Relaxed structures from a DFT study of Nb on Ru's site at the coherent twin boundary on (111) in Ru (Fm-3m)

They can include metastable forms and reference structures, such as a clean host or a free molecule. Learned potentials proposed many of the starting structures, and made any amorphous part.

A guest at one site (NbRu191), relaxed in r2SCAN:
192
Lattice="8.0305 -4.6364 0 0 9.2729 0 0 0 34.8831" pbc="T T T"
Ru 4.016 -2.317 0.036
Ru 6.693 -2.319 0.036
Ru 0.002 0.001 0.032
Ru 2.677 0.001 0.033
Ru 5.352 0.001 0.032
Ru 1.339 2.318 0.033
Ru 4.015 2.318 0.033
Ru 6.692 2.317 0.036
Ru 0.001 4.636 0.036
Ru 2.677 4.634 0.032
Ru 5.353 4.636 0.036
Ru 1.338 6.956 0.036
Ru 5.354 -3.091 2.231
Ru 8.028 -3.091 2.219
Ru 4.017 -0.775 2.219
Ru 6.692 -0.773 2.229
Ru 2.677 1.545 2.224
Ru 5.356 1.545 2.219
Ru 1.338 3.866 2.219
Ru 4.016 3.866 2.219
Ru 6.692 3.864 2.229
Ru 0 6.182 2.231
Ru 2.677 6.182 2.229
Ru 1.337 8.498 2.219
Ru 6.691 -3.862 4.388
Ru 5.353 -1.547 4.388
Ru 8.026 -1.543 4.39
Ru 1.344 0.776 4.391
Ru 4.01 0.776 4.391
Ru 6.693 0.774 4.388
Ru 2.677 3.085 4.391
Ru 5.358 3.094 4.39
Ru 1.337 5.409 4.388
Ru 4.017 5.409 4.388
Ru 0.001 7.726 4.388
Ru 2.677 7.722 4.39
Ru 6.691 -2.311 6.621
Ru 0.011 0.006 6.626
Ru 2.677 -0.035 6.578
Ru 5.343 0.006 6.626
Ru 8.024 -0.002 6.621
Ru 1.308 2.336 6.578
Ru 4.045 2.336 6.578
Ru 6.693 2.325 6.621
Ru 2.677 4.624 6.626
Ru 5.36 4.634 6.621
Ru 1.344 6.95 6.621
Ru 4.01 6.95 6.621
Ru 5.354 -3.091 8.762
Ru 8.011 -3.096 8.762
Ru 4.03 -0.787 8.762
Ru 6.693 -0.773 8.762
Nb 2.677 1.545 8.762
Ru 5.373 1.54 8.762
Ru 1.333 3.883 8.762
Ru 4.02 3.883 8.762
Ru 6.692 3.863 8.762
Ru 0 6.182 8.762
Ru 2.677 6.182 8.762
Ru 1.324 8.486 8.762
Ru 6.691 -2.311 10.902
Ru 0.011 0.006 10.897
Ru 2.677 -0.035 10.945
Ru 5.343 0.006 10.897
Ru 8.024 -0.002 10.902
Ru 1.308 2.336 10.945
Ru 4.045 2.336 10.945
Ru 6.693 2.325 10.902
Ru 2.677 4.624 10.897
Ru 5.36 4.634 10.902
Ru 1.344 6.95 10.902
Ru 4.01 6.95 10.902
Ru 6.691 -3.862 13.136
Ru 5.353 -1.547 13.136
Ru 8.026 -1.543 13.134
Ru 1.344 0.776 13.133
Ru 4.01 0.776 13.133
Ru 6.693 0.774 13.136
Ru 2.677 3.085 13.133
Ru 5.358 3.094 13.134
Ru 1.337 5.409 13.136
Ru 4.017 5.409 13.136
Ru 0.001 7.726 13.136
Ru 2.677 7.722 13.134
Ru 5.354 -3.091 15.292
Ru 8.028 -3.091 15.304
Ru 4.017 -0.775 15.304
Ru 6.692 -0.773 15.295
Ru 2.677 1.545 15.299
Ru 5.356 1.545 15.304
Ru 1.338 3.866 15.304
Ru 4.016 3.866 15.304
Ru 6.692 3.864 15.295
Ru 0 6.182 15.292
Ru 2.677 6.182 15.295
Ru 1.337 8.498 15.304
Ru 4.016 -2.317 17.487
Ru 6.693 -2.319 17.487
Ru 0.002 0.001 17.492
Ru 2.677 0.001 17.49
Ru 5.352 0.001 17.492
Ru 1.339 2.318 17.49
Ru 4.015 2.318 17.49
Ru 6.692 2.317 17.487
Ru 0.001 4.636 17.487
Ru 2.677 4.634 17.492
Ru 5.353 4.636 17.487
Ru 1.338 6.956 17.487
Ru 6.692 -3.864 19.679
Ru 5.354 -1.546 19.679
Ru 8.03 -1.545 19.678
Ru 1.337 0.772 19.677
Ru 4.017 0.772 19.677
Ru 6.693 0.773 19.679
Ru 2.677 3.092 19.677
Ru 5.355 3.091 19.678
Ru 1.338 5.41 19.679
Ru 4.016 5.41 19.679
Ru 0 7.727 19.679
Ru 2.677 7.726 19.678
Ru 5.354 -3.091 21.842
Ru 1.339 -0.773 21.842
Ru 4.015 -0.773 21.842
Ru 6.692 -0.772 21.842
Ru 0 1.546 21.842
Ru 2.677 1.545 21.846
Ru 5.353 1.546 21.842
Ru 1.338 3.863 21.842
Ru 4.015 3.863 21.842
Ru 6.693 3.864 21.842
Ru 0 6.182 21.842
Ru 2.677 6.181 21.842
Ru 4.015 -2.318 24.067
Ru 6.692 -2.318 24.067
Ru 0 0 24.067
Ru 2.677 0 24.066
Ru 5.354 0 24.067
Ru 1.338 2.318 24.066
Ru 4.016 2.318 24.066
Ru 6.692 2.318 24.067
Ru 0 4.636 24.067
Ru 2.677 4.637 24.067
Ru 5.354 4.636 24.067
Ru 1.338 6.955 24.067
Ru 6.692 -3.864 26.203
Ru 2.677 -1.545 26.203
Ru 5.354 -1.545 26.203
Ru 1.339 0.773 26.203
Ru 4.015 0.773 26.203
Ru 6.692 0.773 26.203
Ru 0 3.091 26.203
Ru 2.677 3.091 26.203
Ru 5.354 3.091 26.203
Ru 1.338 5.409 26.203
Ru 4.015 5.409 26.203
Ru 0 7.727 26.203
Ru 4.015 -2.318 28.339
Ru 6.692 -2.318 28.339
Ru 0 0 28.339
Ru 2.677 0 28.34
Ru 5.354 0 28.339
Ru 1.338 2.318 28.34
Ru 4.016 2.318 28.34
Ru 6.692 2.318 28.339
Ru 0 4.636 28.339
Ru 2.677 4.637 28.339
Ru 5.354 4.636 28.339
Ru 1.338 6.955 28.339
Ru 5.354 -3.091 30.564
Ru 1.339 -0.773 30.564
Ru 4.015 -0.773 30.564
Ru 6.692 -0.772 30.564
Ru 0 1.546 30.564
Ru 2.677 1.545 30.56
Ru 5.353 1.546 30.564
Ru 1.338 3.863 30.564
Ru 4.015 3.863 30.564
Ru 6.693 3.864 30.564
Ru 0 6.182 30.564
Ru 2.677 6.181 30.564
Ru 6.692 -3.864 32.728
Ru 5.354 -1.546 32.728
Ru 8.03 -1.545 32.728
Ru 1.337 0.772 32.73
Ru 4.017 0.772 32.73
Ru 6.693 0.773 32.728
Ru 2.677 3.092 32.73
Ru 5.355 3.091 32.728
Ru 1.338 5.41 32.728
Ru 4.016 5.41 32.728
Ru 0 7.727 32.728
Ru 2.677 7.726 32.728

A guest at one site (NbRu191), relaxed in r2SCAN:
192
Lattice="8.0305 -4.6364 0 0 9.2729 0 0 0 34.8831" pbc="T T T"
Ru 4.016 -2.319 0.039
Ru 6.692 -2.316 0.029
Ru 0 0 0.032
Ru 2.679 -0.001 0.029
Ru 5.354 0 0.04
Ru 1.339 2.32 0.029
Ru 4.015 2.318 0.039
Ru 6.691 2.317 0.029
Ru 0 4.637 0.039
Ru 2.677 4.636 0.04
Ru 5.352 4.636 0.029
Ru 1.34 6.953 0.029
Ru 5.344 -3.085 2.216
Ru 1.336 -0.771 2.221
Ru 4.015 -0.77 2.225
Ru 6.69 -0.774 2.225
Ru 0 1.542 2.221
Ru 5.356 1.544 2.225
Ru 2.687 1.551 2.216
Ru 1.341 3.862 2.225
Ru 4.015 3.866 2.225
Ru 6.695 3.865 2.221
Ru 0 6.171 2.216
Ru 2.675 6.181 2.225
Ru 6.669 -3.85 4.36
Ru 5.352 -1.554 4.393
Ru 2.662 -1.537 4.404
Ru 1.362 0.786 4.36
Ru 4.009 0.779 4.393
Ru 6.7 0.775 4.393
Ru 0 3.074 4.404
Ru 2.679 3.083 4.393
Ru 5.368 3.099 4.404
Ru 1.33 5.412 4.393
Ru 4.021 5.415 4.393
Ru 0 7.7 4.36
Ru 4.015 -2.318 6.632
Ru 6.671 -2.281 6.623
Nb 0 0 6.602
Ru 2.719 0 6.623
Ru 5.354 0 6.625
Ru 4.016 2.319 6.632
Ru 6.671 2.282 6.623
Ru 1.359 2.355 6.623
Ru 0 4.636 6.632
Ru 2.677 4.636 6.625
Ru 5.311 4.636 6.623
Ru 1.36 6.918 6.623
Ru 5.362 -3.096 8.76
Ru 1.349 -0.779 8.783
Ru 4.016 -0.774 8.771
Ru 6.693 -0.772 8.771
Ru 2.668 1.541 8.76
Ru 5.352 1.546 8.771
Ru 0 1.558 8.783
Ru 1.338 3.865 8.771
Ru 4.015 3.862 8.771
Ru 6.682 3.858 8.783
Ru 0 6.192 8.76
Ru 2.678 6.182 8.771
Ru 4.017 -2.319 10.899
Ru 6.691 -2.31 10.923
Ru 0 0 10.888
Ru 2.685 -0.003 10.923
Ru 5.354 0 10.903
Ru 1.34 2.326 10.923
Ru 4.014 2.317 10.899
Ru 6.686 2.313 10.923
Ru 0 4.638 10.899
Ru 2.677 4.636 10.903
Ru 5.346 4.634 10.923
Ru 1.345 6.949 10.923
Ru 6.692 -3.864 13.136
Ru 2.675 -1.544 13.13
Ru 5.356 -1.547 13.131
Ru 1.339 0.773 13.136
Ru 4.013 0.772 13.131
Ru 6.692 0.775 13.131
Ru 0 3.089 13.13
Ru 2.675 3.089 13.131
Ru 5.355 3.092 13.13
Ru 1.338 5.412 13.131
Ru 4.018 5.408 13.131
Ru 0 7.727 13.136
Ru 5.353 -3.09 15.295
Ru 1.339 -0.773 15.298
Ru 4.015 -0.772 15.3
Ru 6.692 -0.773 15.3
Ru 0 1.546 15.298
Ru 2.678 1.546 15.295
Ru 5.354 1.545 15.3
Ru 1.339 3.863 15.3
Ru 4.015 3.864 15.3
Ru 6.692 3.863 15.298
Ru 0 6.181 15.295
Ru 2.676 6.182 15.3
Ru 4.015 -2.318 17.487
Ru 6.692 -2.318 17.487
Ru 0 0 17.487
Ru 2.677 0 17.487
Ru 5.354 0 17.486
Ru 1.339 2.318 17.487
Ru 4.015 2.318 17.487
Ru 6.692 2.318 17.487
Ru 0 4.637 17.487
Ru 2.677 4.636 17.486
Ru 5.354 4.637 17.487
Ru 1.338 6.955 17.487
Ru 6.692 -3.864 19.676
Ru 2.677 -1.545 19.676
Ru 5.354 -1.546 19.677
Ru 1.338 0.773 19.676
Ru 4.015 0.773 19.677
Ru 6.692 0.773 19.677
Ru 0 3.091 19.676
Ru 2.677 3.091 19.677
Ru 5.354 3.091 19.676
Ru 1.338 5.41 19.677
Ru 4.016 5.409 19.677
Ru 0 7.727 19.676
Ru 5.354 -3.091 21.841
Ru 1.339 -0.773 21.842
Ru 4.015 -0.773 21.841
Ru 6.692 -0.773 21.841
Ru 0 1.546 21.842
Ru 2.677 1.545 21.841
Ru 5.354 1.545 21.841
Ru 1.338 3.864 21.841
Ru 4.015 3.864 21.841
Ru 6.692 3.864 21.842
Ru 0 6.182 21.841
Ru 2.677 6.182 21.841
Ru 4.015 -2.318 24.065
Ru 6.692 -2.318 24.065
Ru 0 0 24.065
Ru 2.677 0 24.065
Ru 5.354 0 24.065
Ru 1.338 2.318 24.065
Ru 4.015 2.318 24.065
Ru 6.692 2.318 24.065
Ru 0 4.636 24.065
Ru 2.677 4.636 24.065
Ru 5.354 4.636 24.065
Ru 1.338 6.955 24.065
Ru 6.692 -3.864 26.202
Ru 2.677 -1.545 26.201
Ru 5.354 -1.545 26.202
Ru 1.338 0.773 26.202
Ru 4.016 0.773 26.202
Ru 6.692 0.772 26.202
Ru 0 3.091 26.201
Ru 2.677 3.091 26.202
Ru 5.354 3.091 26.201
Ru 1.339 5.409 26.202
Ru 4.015 5.409 26.202
Ru 0 7.727 26.202
Ru 4.015 -2.318 28.338
Ru 6.692 -2.318 28.338
Ru 0 0 28.336
Ru 2.677 0 28.338
Ru 5.354 0 28.338
Ru 1.338 2.318 28.338
Ru 4.015 2.318 28.338
Ru 6.692 2.318 28.338
Ru 0 4.637 28.338
Ru 2.677 4.636 28.338
Ru 5.354 4.636 28.338
Ru 1.338 6.955 28.338
Ru 5.352 -3.09 30.562
Ru 1.338 -0.773 30.562
Ru 4.016 -0.772 30.562
Ru 6.691 -0.773 30.562
Ru 0 1.545 30.562
Ru 2.678 1.546 30.562
Ru 5.354 1.545 30.562
Ru 1.339 3.864 30.562
Ru 4.015 3.864 30.562
Ru 6.692 3.864 30.562
Ru 0 6.18 30.562
Ru 2.677 6.181 30.562
Ru 6.692 -3.863 32.726
Ru 2.675 -1.544 32.723
Ru 5.354 -1.545 32.728
Ru 1.339 0.773 32.726
Ru 4.015 0.772 32.728
Ru 6.692 0.773 32.728
Ru 0 3.089 32.723
Ru 2.676 3.091 32.728
Ru 5.355 3.092 32.723
Ru 1.339 5.409 32.728
Ru 4.015 5.409 32.728
Ru 0 7.727 32.726

A guest at one site (NbRu191), relaxed in r2SCAN:
192
Lattice="8.0305 -4.6364 0 0 9.2729 0 0 0 34.8831" pbc="T T T"
Ru 6.684 -2.313 0.028
Ru 0.004 0.002 0.03
Ru 2.673 0.002 0.03
Ru 5.356 0.003 0.03
Ru 8.027 0 0.03
Ru 1.338 2.314 0.03
Ru 4.024 2.323 0.028
Ru 6.694 2.315 0.03
Ru 2.681 4.637 0.03
Ru 5.352 4.64 0.03
Ru 1.338 6.945 0.028
Ru 4.014 6.951 0.03
Ru 5.356 -3.085 2.226
Ru 8.009 -3.079 2.187
Ru 4.001 -0.765 2.241
Ru 6.688 -0.778 2.226
Ru 2.698 1.558 2.187
Ru 5.351 1.552 2.226
Ru 1.338 3.847 2.241
Ru 4.019 3.858 2.226
Ru 6.706 3.872 2.241
Ru 0.007 6.181 2.226
Ru 2.67 6.181 2.226
Ru 1.338 8.475 2.187
Ru 5.356 -1.547 4.396
Ru 8.015 -1.515 4.399
Nb 1.338 0.773 4.398
Ru 4.05 0.771 4.399
Ru 6.692 0.773 4.394
Ru 2.692 3.122 4.399
Ru 5.352 3.09 4.396
Ru 8.012 3.062 4.399
Ru 1.338 5.412 4.396
Ru 4.015 5.409 4.394
Ru 6.658 5.407 4.399
Ru 2.696 7.699 4.399
Ru 4.017 -2.304 6.63
Ru 6.705 -2.326 6.623
Ru 5.342 -0.008 6.63
Ru 4.002 2.311 6.623
Ru 6.691 2.332 6.63
Ru 0.013 4.631 6.63
Ru 2.664 4.631 6.63
Ru 5.365 4.628 6.63
Ru 1.338 6.969 6.623
Ru 2.702 -0.014 6.665
Ru 1.338 2.347 6.665
Ru 8.006 4.622 6.665
Ru 5.354 -3.092 8.768
Ru 8.028 -3.09 8.776
Ru 4.02 -0.775 8.778
Ru 6.693 -0.773 8.768
Ru 2.679 1.547 8.776
Ru 5.353 1.545 8.768
Ru 1.338 3.869 8.778
Ru 4.014 3.864 8.768
Ru 6.688 3.861 8.778
Ru -0.001 6.183 8.768
Ru 2.677 6.183 8.768
Ru 1.338 8.497 8.776
Ru 6.692 -2.318 10.902
Ru 0.002 0.001 10.915
Ru 2.675 0.001 10.915
Ru 5.356 0.002 10.905
Ru 8.028 0.001 10.905
Ru 1.338 2.316 10.915
Ru 4.015 2.318 10.902
Ru 6.693 2.315 10.905
Ru 2.68 4.637 10.905
Ru 5.352 4.639 10.905
Ru 1.338 6.955 10.902
Ru 4.014 6.952 10.905
Ru 2.678 -1.546 13.132
Ru 5.353 -1.545 13.132
Ru 1.338 0.773 13.132
Ru 4.016 0.772 13.132
Ru 6.692 0.773 13.134
Ru 0 3.092 13.132
Ru 2.677 3.092 13.132
Ru 5.355 3.092 13.132
Ru 8.029 3.09 13.132
Ru 1.338 5.408 13.132
Ru 4.015 5.409 13.134
Ru 6.691 5.409 13.132
Ru 5.354 -3.091 15.297
Ru 8.029 -3.09 15.297
Ru 4.015 -0.773 15.294
Ru 6.692 -0.773 15.297
Ru 2.678 1.546 15.297
Ru 5.353 1.546 15.297
Ru 1.338 3.864 15.294
Ru 4.015 3.863 15.297
Ru 6.692 3.864 15.294
Ru 0 6.182 15.297
Ru 2.676 6.182 15.297
Ru 1.338 8.499 15.297
Ru 4.015 -2.318 17.486
Ru 6.692 -2.318 17.486
Ru 0 0 17.486
Ru 2.676 0 17.486
Ru 5.354 0 17.486
Ru 1.338 2.318 17.486
Ru 4.015 2.318 17.486
Ru 6.692 2.318 17.486
Ru 0 4.636 17.486
Ru 2.677 4.636 17.486
Ru 5.354 4.637 17.486
Ru 1.338 6.955 17.486
Ru 6.692 -3.864 19.675
Ru 2.677 -1.546 19.675
Ru 5.354 -1.545 19.675
Ru 1.338 0.773 19.676
Ru 4.016 0.773 19.675
Ru 6.692 0.773 19.675
Ru 0 3.091 19.675
Ru 2.677 3.091 19.675
Ru 5.354 3.091 19.675
Ru 1.338 5.409 19.675
Ru 4.015 5.409 19.675
Ru 0 7.727 19.675
Ru 5.354 -3.091 21.84
Ru 1.338 -0.772 21.84
Ru 4.015 -0.773 21.839
Ru 6.692 -0.773 21.84
Ru 0 1.545 21.84
Ru 2.676 1.545 21.84
Ru 5.353 1.545 21.84
Ru 1.338 3.864 21.839
Ru 4.015 3.863 21.84
Ru 6.692 3.864 21.839
Ru 0 6.182 21.84
Ru 2.677 6.182 21.84
Ru 4.015 -2.318 24.063
Ru 6.692 -2.318 24.064
Ru 0 0 24.063
Ru 2.677 0 24.063
Ru 5.354 0 24.063
Ru 1.338 2.318 24.063
Ru 4.016 2.318 24.064
Ru 6.692 2.318 24.063
Ru 0 4.636 24.063
Ru 2.677 4.636 24.063
Ru 5.354 4.637 24.063
Ru 1.338 6.954 24.064
Ru 6.692 -3.864 26.2
Ru 2.677 -1.545 26.2
Ru 5.354 -1.545 26.199
Ru 1.338 0.773 26.199
Ru 4.015 0.773 26.2
Ru 6.692 0.773 26.199
Ru 0 3.091 26.2
Ru 2.677 3.091 26.2
Ru 5.354 3.091 26.199
Ru 1.338 5.409 26.199
Ru 4.015 5.409 26.199
Ru 0 7.727 26.2
Ru 4.015 -2.319 28.335
Ru 6.691 -2.317 28.336
Ru 2.678 -0.001 28.336
Ru 5.354 0 28.335
Ru 1.338 2.32 28.336
Ru 4.017 2.319 28.336
Ru 6.692 2.318 28.335
Ru 0 4.637 28.335
Ru 2.677 4.637 28.335
Ru 5.353 4.637 28.335
Ru 8.029 4.636 28.336
Ru 1.338 6.953 28.336
Ru 1.338 -0.773 30.558
Ru 4.014 -0.772 30.557
Ru 6.693 -0.772 30.561
Ru 0 1.545 30.558
Ru 2.677 1.545 30.558
Ru 5.354 1.545 30.561
Ru 8.03 1.546 30.561
Ru 1.338 3.862 30.557
Ru 4.015 3.864 30.561
Ru 6.694 3.865 30.557
Ru 2.678 6.182 30.561
Ru 5.354 6.181 30.561
Ru 2.679 -1.546 32.72
Ru 5.354 -1.546 32.73
Ru 1.338 0.773 32.723
Ru 4.017 0.771 32.72
Ru 6.692 0.773 32.732
Ru 0 3.093 32.72
Ru 2.676 3.093 32.72
Ru 5.354 3.091 32.73
Ru 8.028 3.09 32.72
Ru 1.338 5.409 32.73
Ru 4.015 5.409 32.732
Ru 6.69 5.408 32.72

A guest at one site (NbRu191), relaxed in r2SCAN:
192
Lattice="8.0305 -4.6364 0 0 9.2729 0 0 0 34.8831" pbc="T T T"
Ru 6.697 -2.312 0.036
Ru 0.013 0.008 0.046
Ru 2.677 -0.026 0.001
Ru 5.34 0.008 0.046
Ru 8.028 -0.007 0.036
Ru 1.316 2.331 0.001
Ru 4.038 2.331 0.001
Ru 6.687 2.324 0.036
Ru 2.677 4.621 0.046
Ru 5.357 4.629 0.036
Ru 1.346 6.956 0.036
Ru 4.008 6.956 0.036
Ru 5.354 -3.091 2.232
Ru 7.994 -3.089 2.233
Ru 4.032 -0.806 2.233
Ru 6.691 -0.772 2.232
Nb 2.677 1.545 2.234
Ru 5.391 1.548 2.233
Ru 1.318 3.895 2.233
Ru 4.036 3.895 2.233
Ru 6.693 3.864 2.232
Ru 0 6.182 2.232
Ru 2.677 6.18 2.232
Ru 1.322 8.467 2.233
Ru 2.677 -1.529 4.39
Ru 5.358 -1.54 4.403
Ru 1.316 0.76 4.441
Ru 4.037 0.76 4.441
Ru 6.689 0.766 4.403
Ru 0.014 3.083 4.39
Ru 2.677 3.117 4.441
Ru 5.339 3.083 4.39
Ru 8.026 3.097 4.403
Ru 1.346 5.41 4.403
Ru 4.008 5.41 4.403
Ru 6.695 5.402 4.403
Ru 4.02 -2.318 6.635
Ru 6.689 -2.322 6.635
Ru 2.677 0.005 6.632
Ru 5.362 -0.005 6.636
Ru 1.343 2.316 6.632
Ru 4.011 2.316 6.632
Ru 6.695 2.314 6.635
Ru 0.002 4.641 6.635
Ru 2.677 4.646 6.636
Ru 5.351 4.641 6.635
Ru 8.022 4.632 6.636
Ru 1.333 6.954 6.635
Ru 5.354 -3.091 8.765
Ru 1.339 -0.773 8.772
Ru 4.015 -0.773 8.772
Ru 6.693 -0.773 8.767
Ru 0 1.546 8.772
Ru 2.677 1.545 8.77
Ru 5.354 1.546 8.772
Ru 1.338 3.864 8.772
Ru 4.016 3.864 8.772
Ru 6.691 3.863 8.767
Ru 0 6.182 8.765
Ru 2.677 6.183 8.767
Ru 4.016 -2.317 10.907
Ru 6.693 -2.319 10.907
Ru 2.677 -0.001 10.906
Ru 5.355 -0.001 10.904
Ru 1.338 2.319 10.906
Ru 4.016 2.319 10.906
Ru 6.692 2.317 10.907
Ru 0.001 4.637 10.907
Ru 2.677 4.638 10.904
Ru 5.352 4.637 10.907
Ru 8.029 4.636 10.904
Ru 1.338 6.956 10.907
Ru 6.692 -3.863 13.13
Ru 2.677 -1.546 13.129
Ru 5.353 -1.546 13.13
Ru 1.339 0.773 13.13
Ru 4.015 0.773 13.13
Ru 6.692 0.773 13.13
Ru 0 3.091 13.129
Ru 2.677 3.091 13.13
Ru 5.354 3.091 13.129
Ru 1.338 5.409 13.13
Ru 4.016 5.409 13.13
Ru 0 7.727 13.13
Ru 5.354 -3.091 15.294
Ru 1.338 -0.773 15.295
Ru 4.016 -0.773 15.295
Ru 6.692 -0.773 15.295
Ru 0 1.545 15.295
Ru 2.677 1.545 15.293
Ru 5.354 1.545 15.295
Ru 1.339 3.864 15.295
Ru 4.015 3.864 15.295
Ru 6.692 3.864 15.295
Ru 0 6.182 15.294
Ru 2.677 6.182 15.295
Ru 4.015 -2.318 17.484
Ru 6.692 -2.318 17.484
Ru 0 0 17.484
Ru 2.677 0 17.484
Ru 5.354 0 17.484
Ru 1.338 2.318 17.484
Ru 4.015 2.318 17.484
Ru 6.692 2.318 17.484
Ru 0 4.636 17.484
Ru 2.677 4.636 17.484
Ru 5.354 4.636 17.484
Ru 1.339 6.955 17.484
Ru 6.692 -3.864 19.673
Ru 2.677 -1.546 19.673
Ru 5.354 -1.545 19.673
Ru 1.339 0.773 19.673
Ru 4.015 0.773 19.673
Ru 6.692 0.773 19.673
Ru 0 3.091 19.673
Ru 2.677 3.091 19.673
Ru 5.354 3.091 19.673
Ru 1.339 5.409 19.673
Ru 4.015 5.409 19.673
Ru 0 7.727 19.673
Ru 5.354 -3.091 21.838
Ru 1.338 -0.773 21.838
Ru 4.015 -0.773 21.838
Ru 6.692 -0.773 21.838
Ru 0 1.546 21.838
Ru 2.677 1.545 21.838
Ru 5.354 1.546 21.838
Ru 1.338 3.864 21.838
Ru 4.015 3.864 21.838
Ru 6.692 3.864 21.838
Ru 0 6.182 21.838
Ru 2.677 6.182 21.838
Ru 4.015 -2.318 24.062
Ru 6.692 -2.318 24.062
Ru 0 0 24.061
Ru 2.677 -0.001 24.063
Ru 5.354 0 24.061
Ru 1.338 2.319 24.063
Ru 4.016 2.319 24.063
Ru 6.692 2.318 24.062
Ru 0 4.636 24.062
Ru 2.677 4.636 24.061
Ru 5.354 4.636 24.062
Ru 1.339 6.955 24.062
Ru 6.692 -3.863 26.198
Ru 5.353 -1.546 26.198
Ru 8.03 -1.545 26.198
Ru 1.338 0.773 26.198
Ru 4.015 0.773 26.198
Ru 6.692 0.773 26.198
Ru 2.677 3.091 26.198
Ru 5.355 3.091 26.198
Ru 1.338 5.409 26.198
Ru 4.016 5.409 26.198
Ru 0 7.727 26.198
Ru 2.677 7.726 26.198
Ru 4.016 -2.317 28.335
Ru 6.693 -2.319 28.335
Ru 0.002 0.001 28.331
Ru 2.677 -0.001 28.333
Ru 5.351 0.001 28.331
Ru 1.338 2.319 28.333
Ru 4.016 2.319 28.333
Ru 6.691 2.317 28.335
Ru 0.001 4.636 28.335
Ru 2.677 4.634 28.331
Ru 5.353 4.636 28.335
Ru 1.338 6.956 28.335
Ru 5.354 -3.091 30.566
Ru 8.029 -3.092 30.554
Ru 4.017 -0.773 30.554
Ru 6.692 -0.773 30.564
Ru 2.677 1.545 30.556
Ru 5.355 1.544 30.554
Ru 1.339 3.866 30.554
Ru 4.015 3.866 30.554
Ru 6.692 3.864 30.564
Ru 0 6.182 30.566
Ru 2.677 6.182 30.564
Ru 1.337 8.499 30.554
Ru 6.691 -3.86 32.725
Ru 5.351 -1.548 32.725
Ru 8.023 -1.541 32.72
Ru 1.343 0.775 32.723
Ru 4.011 0.775 32.723
Ru 6.694 0.776 32.725
Ru 2.677 3.086 32.723
Ru 5.361 3.095 32.72
Ru 1.335 5.409 32.725
Ru 4.019 5.409 32.725
Ru 0.002 7.724 32.725
Ru 2.677 7.719 32.72
